Relaxed point defects in Zr15Sb2Sn14Ni16 (I-42m)

Each is one defect in a periodic cell, named by the atoms that it adds and removes. Nearby atoms may have rearranged, and its site needn't be the most stable one. Unless it was free, the lattice is the bulk crystal's, which may come from another functional.

One Zr vacancy (Ni32Sb4Sn28Zr29), relaxed in r2SCAN:
93
Lattice="0 0 -12.1977 12.2148 0 0 0 -12.2148 0" pbc="T T T"
Zr 6.122 -12.186 -12.189
Zr 3.087 -9.166 -12.18
Zr 0.007 -6.119 -12.191
Zr 9.164 -3.037 -12.164
Ni 7.638 -10.693 -10.691
Ni 10.716 -7.663 -10.686
Ni 4.599 -7.616 -10.666
Ni 1.516 -4.587 -10.68
Ni 7.605 -4.594 -10.659
Ni 4.552 -1.496 -10.685
Ni 1.588 -10.738 -10.596
Ni 10.663 -1.549 -10.619
Zr 6.119 -9.174 -9.176
Sn 9.179 -9.179 -9.181
Zr 0.005 -3.061 -9.172
Sn 3.035 -2.993 -9.17
Zr 9.135 -0.003 -9.157
Sb 12.203 -0.016 -9.194
Sn 6.055 -12.211 -9.147
Zr 0.01 -9.175 -9.133
Sn 3.081 -9.182 -9.117
Zr 3.041 -6.098 -9.147
Sb 6.102 -6.103 -9.054
Zr 9.168 -6.122 -9.144
Sn 12.211 -6.116 -9.147
Sn 9.147 -3.071 -9.116
Zr 6.095 -3.028 -9.127
Ni 7.667 -7.682 -7.705
Ni 4.541 -4.545 -7.684
Ni 1.505 -1.488 -7.654
Ni 4.565 -10.692 -7.635
Ni 10.699 -10.704 -7.637
Ni 1.519 -7.64 -7.626
Ni 10.69 -4.585 -7.615
Ni 7.622 -1.528 -7.616
Sn 3.052 -12.21 -6.15
Zr 0.003 -12.196 -6.096
Sn 9.155 -12.212 -6.097
Zr 3.029 -9.157 -6.074
Zr 9.143 -9.153 -6.136
Sn 12.194 -9.153 -6.094
Sn 6.099 -9.026 -6.111
Sn 3.15 -6.104 -6.106
Sn 9.041 -6.105 -6.098
Zr 12.213 -6.108 -6.103
Sn 6.11 -3.169 -6.095
Zr 9.149 -3.055 -6.068
Sn 12.208 -3.055 -6.096
Zr 3.072 -3.047 -6.128
Zr 6.098 -0.013 -6.108
Ni 1.494 -10.707 -4.557
Ni 7.608 -10.672 -4.597
Ni 10.681 -7.62 -4.586
Ni 1.524 -4.581 -4.583
Ni 4.583 -1.524 -4.583
Ni 10.714 -1.501 -4.556
Ni 4.524 -7.678 -4.52
Ni 7.677 -4.532 -4.504
Sb 6.105 -6.102 -3.16
Zr 3.057 -12.211 -3.069
Sn 6.104 -12.21 -3.052
Zr 6.088 -9.165 -3.071
Sn 9.14 -9.138 -3.082
Zr 3.042 -6.117 -3.059
Zr 9.167 -6.092 -3.063
Sn 3.068 -3.064 -3.07
Zr 6.113 -3.038 -3.062
Zr 9.145 -12.198 -3.043
Sb 12.21 -12.212 -2.956
Sn 3.031 -9.175 -3.026
Zr 12.203 -9.154 -3.049
Sn 12.21 -6.107 -3.047
Zr 0.009 -3.053 -3.038
Sn 9.176 -3.035 -3.017
Ni 10.659 -10.642 -1.58
Ni 7.609 -7.603 -1.551
Ni 1.551 -1.539 -1.556
Ni 4.579 -10.685 -1.52
Ni 1.519 -7.656 -1.501
Ni 4.599 -4.595 -1.539
Ni 10.699 -4.578 -1.512
Ni 7.629 -1.513 -1.508
Sn 0.004 -9.287 -0.01
Zr 9.169 -9.172 -0.03
Sn 6.122 -9.144 -0.02
Sn 3.055 -6.109 -0.003
Zr 6.102 -6.101 -0.002
Sn 9.163 -6.108 -0.006
Zr 3.019 -3.05 -0.011
Sn 6.101 -3.048 -0.007
Sn 12.202 -2.98 -0.002
Sn 3.016 -0.018 -0.019
Sn 9.266 0 -0.001

One Ni vacancy (Ni31Sb4Sn28Zr30), relaxed in r2SCAN:
93
Lattice="0 0 -12.1977 12.2148 0 0 0 -12.2148 0" pbc="T T T"
Zr 6.118 -12.203 -12.189
Sn 6.104 -9.151 -12.192
Zr 0.012 -6.097 -12.189
Sn 3.064 -6.11 -12.192
Zr 6.114 -6.101 -12.193
Zr 9.169 -3.046 -12.167
Sn 12.211 -2.959 -12.191
Sn 9.256 -0.004 -12.191
Zr 3.049 -9.166 -12.127
Ni 7.637 -10.695 -10.68
Ni 10.728 -7.663 -10.677
Ni 4.617 -7.597 -10.659
Ni 1.52 -4.578 -10.68
Ni 7.614 -4.601 -10.654
Ni 4.552 -1.487 -10.677
Ni 10.65 -1.565 -10.614
Zr 2.979 -12.113 -9.201
Zr 0.102 -9.235 -9.201
Sn 9.216 -9.183 -9.173
Zr 12.207 -3.078 -9.152
Sn 3.032 -2.999 -9.173
Zr 9.137 -0.008 -9.152
Sb 12.187 -0.028 -9.2
Sn 6.076 -12.207 -9.145
Zr 6.141 -9.161 -9.134
Sn 3.096 -9.119 -9.119
Sn 0.008 -6.139 -9.145
Zr 3.054 -6.074 -9.134
Zr 9.179 -6.124 -9.146
Sn 9.141 -3.074 -9.117
Zr 6.09 -3.035 -9.146
Sb 6.116 -6.099 -9.037
Ni 7.691 -7.68 -7.693
Ni 4.535 -4.524 -7.693
Ni 4.58 -10.688 -7.621
Ni 10.715 -10.709 -7.639
Ni 1.527 -7.635 -7.621
Ni 10.691 -4.597 -7.618
Ni 1.506 -1.5 -7.639
Ni 7.618 -1.523 -7.618
Zr 6.103 -12.205 -6.098
Sn 0 -9.164 -6.124
Zr 9.153 -9.158 -6.126
Zr 3.066 -9.149 -6.058
Sn 6.109 -9.044 -6.097
Zr 0.01 -6.112 -6.098
Sn 3.171 -6.106 -6.097
Sn 9.062 -6.108 -6.098
Sn 6.106 -3.153 -6.098
Zr 3.057 -3.062 -6.126
Zr 9.151 -3.064 -6.072
Sn 12.213 -3.057 -6.095
Sn 3.051 0 -6.124
Sn 9.158 -0.002 -6.095
Zr 12.21 -0.005 -6.082
Ni 1.504 -10.711 -4.559
Ni 7.624 -10.687 -4.577
Ni 10.693 -7.632 -4.585
Ni 1.528 -4.591 -4.577
Ni 4.583 -1.522 -4.585
Ni 10.708 -1.507 -4.551
Ni 4.536 -7.679 -4.5
Ni 7.671 -4.544 -4.514
Zr 0 -9.157 -3.067
Zr 6.095 -9.17 -3.055
Sn 9.145 -9.147 -3.076
Zr 3.045 -6.119 -3.055
Sb 6.108 -6.107 -3.145
Zr 9.17 -6.102 -3.06
Sn 3.067 -3.07 -3.076
Zr 6.113 -3.045 -3.06
Zr 3.058 0 -3.067
Zr 9.152 -12.208 -3.038
Sn 3.038 -9.177 -3.005
Sn 0 -6.112 -3.045
Zr 0.007 -3.063 -3.038
Sn 9.175 -3.04 -3.019
Sb 0.001 0.001 -2.956
Sn 6.103 0 -3.045
Ni 10.664 -10.649 -1.575
Ni 1.566 -1.55 -1.575
Ni 4.569 -10.68 -1.5
Ni 1.535 -7.646 -1.5
Ni 7.614 -7.613 -1.539
Ni 4.601 -4.6 -1.539
Ni 10.7 -4.581 -1.512
Ni 7.634 -1.515 -1.512
Zr 9.162 -9.178 -0.019
Sn 12.2 -9.246 -0.049
Sn 9.17 -6.115 0
Zr 3.037 -3.052 -0.019
Sn 6.1 -3.045 0
Sn 2.968 -0.015 -0.049

One Sn vacancy (Ni32Sb4Sn27Zr30), relaxed in r2SCAN:
93
Lattice="0 0 -12.1977 12.2148 0 0 0 -12.2148 0" pbc="T T T"
Sn 6.104 -9.163 -12.171
Zr 3.042 -9.147 -12.171
Zr 9.165 -3.047 -12.163
Sn 12.206 -2.952 -12.177
Ni 7.644 -10.7 -10.686
Ni 4.594 -7.612 -10.661
Ni 10.7 -7.642 -10.686
Ni 1.524 -4.58 -10.688
Ni 7.598 -4.598 -10.658
Ni 4.586 -1.515 -10.686
Ni 1.535 -10.625 -10.588
Ni 10.643 -1.575 -10.6
Sn 6.105 -12.189 -9.151
Zr 0.039 -9.174 -9.179
Sn 9.188 -9.178 -9.178
Sn 3.01 -3.024 -9.187
Zr 6.069 -3.015 -9.168
Zr 9.149 -0.014 -9.157
Sb 12.203 -0.021 -9.242
Zr 3.06 -12.199 -9.14
Zr 6.128 -9.159 -9.128
Sn 3.096 -9.149 -9.124
Zr 3.043 -6.095 -9.141
Zr 9.167 -6.118 -9.14
Sn 12.213 -6.117 -9.147
Sn 9.13 -3.076 -9.112
Zr 12.194 -3.071 -9.149
Sb 6.104 -6.095 -9.046
Ni 7.674 -7.673 -7.685
Ni 4.524 -4.523 -7.705
Ni 4.578 -10.696 -7.617
Ni 10.715 -10.715 -7.649
Ni 1.541 -7.633 -7.621
Ni 10.686 -4.592 -7.611
Ni 1.508 -1.497 -7.643
Ni 7.613 -1.523 -7.62
Zr 3.06 -9.154 -6.066
Zr 9.15 -9.154 -6.13
Sn 12.213 -9.162 -6.108
Sn 6.105 -9.055 -6.087
Zr 0.008 -6.107 -6.099
Sn 3.173 -6.107 -6.099
Sn 9.059 -6.107 -6.099
Sn 6.105 -3.16 -6.111
Zr 3.06 -3.06 -6.131
Zr 9.15 -3.061 -6.067
Sn 12.213 -3.053 -6.09
Sn 3.049 0 -6.099
Zr 6.104 0 -6.099
Sn 9.159 0 -6.099
Zr 12.211 0 -6.099
Ni 1.508 -10.718 -4.554
Ni 7.613 -10.692 -4.578
Ni 10.686 -7.623 -4.587
Ni 1.541 -4.582 -4.577
Ni 4.578 -1.519 -4.581
Ni 4.524 -7.692 -4.493
Ni 7.674 -4.542 -4.512
Ni 10.715 -1.5 -4.549
Sb 6.104 -6.12 -3.152
Sn 9.13 -9.138 -3.085
Zr 3.043 -6.12 -3.057
Zr 9.167 -6.097 -3.057
Sn 12.213 -6.098 -3.051
Sn 3.096 -3.066 -3.073
Zr 6.128 -3.056 -3.07
Zr 3.06 -0.016 -3.058
Zr 9.149 -12.201 -3.041
Sb 12.203 -12.194 -2.955
Sn 3.01 -9.19 -3.011
Zr 6.069 -9.2 -3.029
Zr 12.194 -9.143 -3.049
Zr 0.039 -3.041 -3.018
Sn 9.188 -3.037 -3.02
Sn 6.105 -0.026 -3.046
Ni 10.643 -10.64 -1.598
Ni 1.535 -1.59 -1.61
Ni 4.586 -10.7 -1.512
Ni 1.524 -7.635 -1.51
Ni 7.598 -7.617 -1.54
Ni 4.594 -4.603 -1.537
Ni 10.7 -4.573 -1.511
Ni 7.644 -1.515 -1.512
Sn 12.206 -9.263 -0.021
Zr 9.165 -9.168 -0.035
Sn 3.053 -6.107 0
Zr 6.104 -6.107 0
Sn 9.157 -6.107 0
Zr 12.212 -6.107 0
Zr 3.042 -3.068 -0.027
Sn 6.104 -3.052 -0.027
Zr 6.162 0 0
Sn 9.293 0 0

One Sb vacancy (Ni32Sb3Sn28Zr30), relaxed in r2SCAN:
93
Lattice="0 0 -12.1977 12.2148 0 0 0 -12.2148 0" pbc="T T T"
Zr 6.107 -6.107 -12.194
Zr 3.031 -9.184 -12.149
Zr 9.184 -3.031 -12.149
Ni 7.636 -10.699 -10.678
Ni 1.599 -10.616 -10.664
Ni 10.699 -7.636 -10.678
Ni 1.516 -4.579 -10.678
Ni 10.616 -1.599 -10.664
Ni 4.579 -1.516 -10.678
Ni 4.599 -7.615 -10.645
Ni 7.615 -4.599 -10.645
Zr 3.067 -12.209 -9.157
Sn 9.183 -9.183 -9.197
Zr 0.006 -9.148 -9.157
Sn 0 -6.107 -9.15
Zr 12.209 -3.067 -9.157
Sn 3.032 -3.032 -9.197
Sn 6.107 0 -9.15
Zr 9.148 -0.006 -9.157
Sn 3.065 -9.15 -9.097
Zr 6.116 -9.171 -9.142
Zr 3.044 -6.099 -9.142
Zr 9.171 -6.116 -9.142
Sn 9.15 -3.065 -9.097
Zr 6.099 -3.044 -9.142
Sb 6.107 -6.107 -9.043
Ni 7.679 -7.679 -7.695
Ni 4.535 -4.535 -7.695
Ni 4.586 -10.693 -7.623
Ni 10.697 -10.697 -7.622
Ni 1.521 -7.629 -7.623
Ni 10.693 -4.586 -7.623
Ni 1.518 -1.518 -7.622
Ni 7.629 -1.521 -7.623
Sn 3.05 -12.193 -6.101
Sn 0.021 -9.165 -6.101
Zr 9.175 -9.175 -6.148
Zr 3.068 -9.147 -6.062
Sn 6.115 -9.059 -6.101
Zr 0 -6.107 -6.102
Sn 3.156 -6.099 -6.101
Sn 9.059 -6.115 -6.101
Sn 6.099 -3.156 -6.101
Zr 9.147 -3.068 -6.062
Zr 3.04 -3.04 -6.148
Sn 12.193 -3.05 -6.101
Zr 0 0 -6.072
Zr 6.107 0 -6.102
Sn 9.165 -0.021 -6.101
Ni 7.631 -10.691 -4.59
Ni 10.691 -7.631 -4.59
Ni 1.524 -4.584 -4.59
Ni 4.584 -1.524 -4.59
Ni 1.501 -10.713 -4.549
Ni 4.544 -7.671 -4.515
Ni 7.671 -4.544 -4.515
Ni 10.713 -1.501 -4.549
Zr 6.098 -9.169 -3.061
Sn 9.141 -9.141 -3.086
Sn 0 -6.107 -3.052
Zr 3.046 -6.117 -3.061
Sb 6.107 -6.107 -3.149
Zr 9.169 -6.098 -3.061
Sn 3.073 -3.073 -3.086
Zr 6.117 -3.046 -3.061
Sn 6.107 0 -3.052
Zr 9.151 -12.206 -3.044
Sn 3.039 -9.176 -3.014
Zr 12.206 -9.151 -3.044
Zr 0.009 -3.064 -3.044
Sn 9.176 -3.039 -3.014
Zr 3.064 -0.009 -3.044
Sb 0 0 -2.94
Ni 10.649 -10.649 -1.583
Ni 1.566 -1.566 -1.583
Ni 4.577 -10.698 -1.516
Ni 1.517 -7.638 -1.516
Ni 7.609 -7.609 -1.545
Ni 4.605 -4.605 -1.545
Ni 10.698 -4.577 -1.516
Ni 7.638 -1.517 -1.516
Sn 9.25 -12.196 -0.008
Sn 6.101 -9.158 -0.002
Zr 9.161 -9.161 -0.033
Sn 12.196 -9.25 -0.008
Zr 0 -6.107 -0.002
Sn 3.057 -6.114 -0.002
Sn 9.158 -6.101 -0.002
Zr 3.054 -3.054 -0.033
Sn 6.114 -3.057 -0.002
Sn 0.019 -2.965 -0.008
Sn 2.965 -0.019 -0.008
Zr 6.107 0 -0.002
